Relaxed structures from a DFT study of HfAl (Cmcm)

They can include metastable forms and reference structures, such as a clean host or a free molecule. Learned potentials proposed many of the starting structures, and made any amorphous part.

A crystal (HfAl), relaxed in rev-vdW-DF2:
{"group": "Cmcm", "cell": {"a": 3.242, "b": 10.848, "c": 4.275}, "sites": [["Al", "4c", 0, 0.0705, 0.75], ["Hf", "4c", 0, 0.336, 0.75]]}
